Relaxed surfaces of CaAs2O6 (P-31m)

Miller indices refer to the conventional cell with roughly a = 4.8 Å, c = 5.0 Å. A slab's termination, or an adsorbate's site, needn't be the most stable one. Unless it was free, the lattice is the bulk crystal's, which may come from another functional.

A (10-11) slab (8 As, 4 Ca and 24 O atoms), relaxed in r2SCAN+rVV10:
36
Lattice="4.8324 0 0 2.4162 6.5662 0 0 0 26.8009" pbc="T T F"
O 3.868 0.265 7.576
O 2.822 2.717 7.554
As 2.471 1.236 8.249
O 3.928 6.219 8.197
Ca 4.71 3.91 8.477
O 0.854 1.807 8.923
As 4.829 0.196 9.079
O 6.675 5.038 9.463
O 3.331 1.087 9.786
O 3.96 4.021 10.684
O 0.646 0.024 10.787
As 2.445 4.926 11.193
O 1.543 3.36 11.523
Ca 2.382 1.175 11.895
O 5.783 5.603 12.019
As 4.864 4.04 12.294
O 4.244 2.379 12.749
O 3.366 4.97 12.781
O 1.466 1.392 14.02
O 5.421 3.983 14.052
As 4.801 2.322 14.507
O 3.882 0.759 14.781
Ca 2.45 5.187 14.906
O 3.289 3.002 15.278
As 2.388 1.436 15.608
O 4.186 6.338 16.014
O 0.872 2.341 16.117
O 6.334 5.275 17.015
O 2.99 1.324 17.338
As 4.836 6.166 17.722
O 3.979 4.555 17.878
Ca 4.955 2.452 18.324
O 0.904 0.143 18.604
As 2.361 5.126 18.552
O 2.011 3.645 19.247
O 5.797 6.097 19.225

A (11-22) slab (12 As, 6 Ca and 36 O atoms), relaxed in r2SCAN+rVV10:
54
Lattice="6.9966 0 0 0 8.3699 0 0 0 24.3168" pbc="T T F"
O 4.269 0 7.304
O 2.106 2.463 7.587
O 2.106 5.907 7.587
O 4.828 2.436 7.766
O 4.828 5.934 7.766
Ca 6.871 0 7.897
As 3.315 1.413 8.024
As 3.315 6.956 8.024
O 2.166 0 8.344
Ca 1.679 4.185 9.218
O 6.328 4.185 9.187
O 6.549 1.552 9.483
As 5.185 2.787 9.496
As 5.185 5.583 9.496
O 6.549 6.818 9.483
O 3.769 1.569 9.727
O 3.769 6.801 9.727
O 4.017 4.185 9.761
O 1 0 11.045
O 1.219 2.606 11.212
O 1.219 5.764 11.212
As 6.846 1.393 11.306
O 5.491 2.625 11.299
O 5.491 5.745 11.299
As 6.846 6.977 11.306
Ca 3.335 0 11.393
O 5.679 0 11.555
O 2.665 4.185 12.762
Ca 5.009 4.185 12.924
O 2.853 1.56 13.018
As 1.498 2.792 13.01
As 1.498 5.578 13.01
O 2.853 6.81 13.018
O 0.129 1.579 13.104
O 0.129 6.791 13.104
O 0.348 4.185 13.272
O 4.327 0 14.555
O 4.575 2.616 14.59
O 4.575 5.754 14.59
As 3.159 1.398 14.821
O 1.795 2.633 14.834
O 1.795 5.737 14.834
As 3.159 6.972 14.821
O 2.016 0 15.13
Ca 6.665 0 15.099
O 6.178 4.185 15.973
As 5.029 2.772 16.293
As 5.029 5.598 16.293
Ca 1.473 4.185 16.42
O 3.516 1.749 16.551
O 3.516 6.621 16.551
O 6.238 1.722 16.73
O 6.238 6.648 16.73
O 4.075 4.185 17.013

A (2-1-12) slab (12 As, 6 Ca and 36 O atoms), relaxed in r2SCAN+rVV10:
54
Lattice="6.9966 0 0 0 8.3699 0 0 0 26.0392" pbc="T T F"
O 6.974 0 7.668
O 1.845 1.78 8.318
O 1.845 6.59 8.318
Ca 3.482 0 8.726
As 0.315 1.336 8.848
As 0.315 7.034 8.848
O 5.484 1.583 8.966
O 5.484 6.787 8.966
O 5.084 4.185 9.224
O 0.586 0 10.028
O 0.257 2.682 10.078
O 0.257 5.688 10.078
Ca 2.061 4.185 10.214
As 5.449 2.812 10.346
As 5.449 5.558 10.346
O 3.671 2.554 10.722
O 3.671 5.816 10.722
O 3.503 0 11.013
O 5.718 4.185 11.512
O 5.588 1.593 11.741
O 5.588 6.777 11.741
As 3.823 1.395 12.156
As 3.823 6.975 12.156
Ca 0.242 0 12.296
O 2.038 1.55 12.549
O 2.038 6.82 12.549
O 1.799 4.185 12.729
O 4.172 0 13.31
O 3.933 2.635 13.49
O 3.933 5.735 13.49
Ca 5.729 4.185 13.743
As 2.147 2.79 13.884
As 2.147 5.58 13.884
O 0.383 2.592 14.298
O 0.383 5.778 14.298
O 0.252 0 14.527
O 2.467 4.185 15.026
O 2.299 1.631 15.317
O 2.299 6.739 15.317
As 0.522 1.373 15.693
As 0.522 6.997 15.693
Ca 3.91 0 15.825
O 5.714 1.503 15.961
O 5.385 4.185 16.011
O 5.714 6.867 15.961
O 0.886 0 16.816
O 0.487 2.602 17.073
O 0.487 5.768 17.073
As 5.656 2.849 17.191
As 5.656 5.521 17.191
Ca 2.489 4.185 17.313
O 4.126 2.405 17.722
O 4.126 5.965 17.722
O 5.993 4.185 18.372

A (10-12) slab (10 As, 5 Ca and 30 O atoms), relaxed in r2SCAN+rVV10:
45
Lattice="4.8324 0 0 0 9.7804 0 0 0 25.4413" pbc="T T F"
O 3.125 3.823 7.334
O 1.875 1.044 7.504
As 2.232 2.659 8.102
O 3.916 9.213 8.227
Ca 2.442 5.807 8.492
O 1.512 8.281 8.722
O 0.944 3.489 8.754
As 2.442 0.073 9.018
O 3.061 1.838 9.431
O 4.254 6.89 9.568
As 4.832 8.672 9.691
O 0.93 0.443 9.996
O 1.523 5.626 10.494
O 3.327 9.298 10.545
Ca 0.048 2.541 10.624
O 3.906 4.733 10.98
As 0 6.317 11.226
O 0.601 8.017 11.33
O 1.815 3.394 11.857
As 2.42 5.12 12
O 3.34 6.689 12.228
O 3.922 2.03 12.691
Ca 2.416 8.817 12.721
O 0.91 5.823 12.751
O 1.492 1.164 13.214
As 2.412 2.732 13.442
O 3.017 4.459 13.584
O 4.232 9.616 14.111
As 0 1.536 14.215
O 0.927 3.119 14.461
Ca 4.785 5.312 14.817
O 3.309 2.227 14.947
O 1.506 8.335 14.896
O 3.902 7.41 15.445
As 0.001 8.961 15.75
O 0.578 0.962 15.874
O 1.771 6.015 16.01
As 2.39 7.779 16.424
O 3.889 4.363 16.687
O 3.32 9.352 16.72
Ca 2.391 2.045 16.949
O 0.917 8.42 17.215
As 2.601 5.193 17.34
O 2.957 6.809 17.938
O 1.707 4.029 18.108
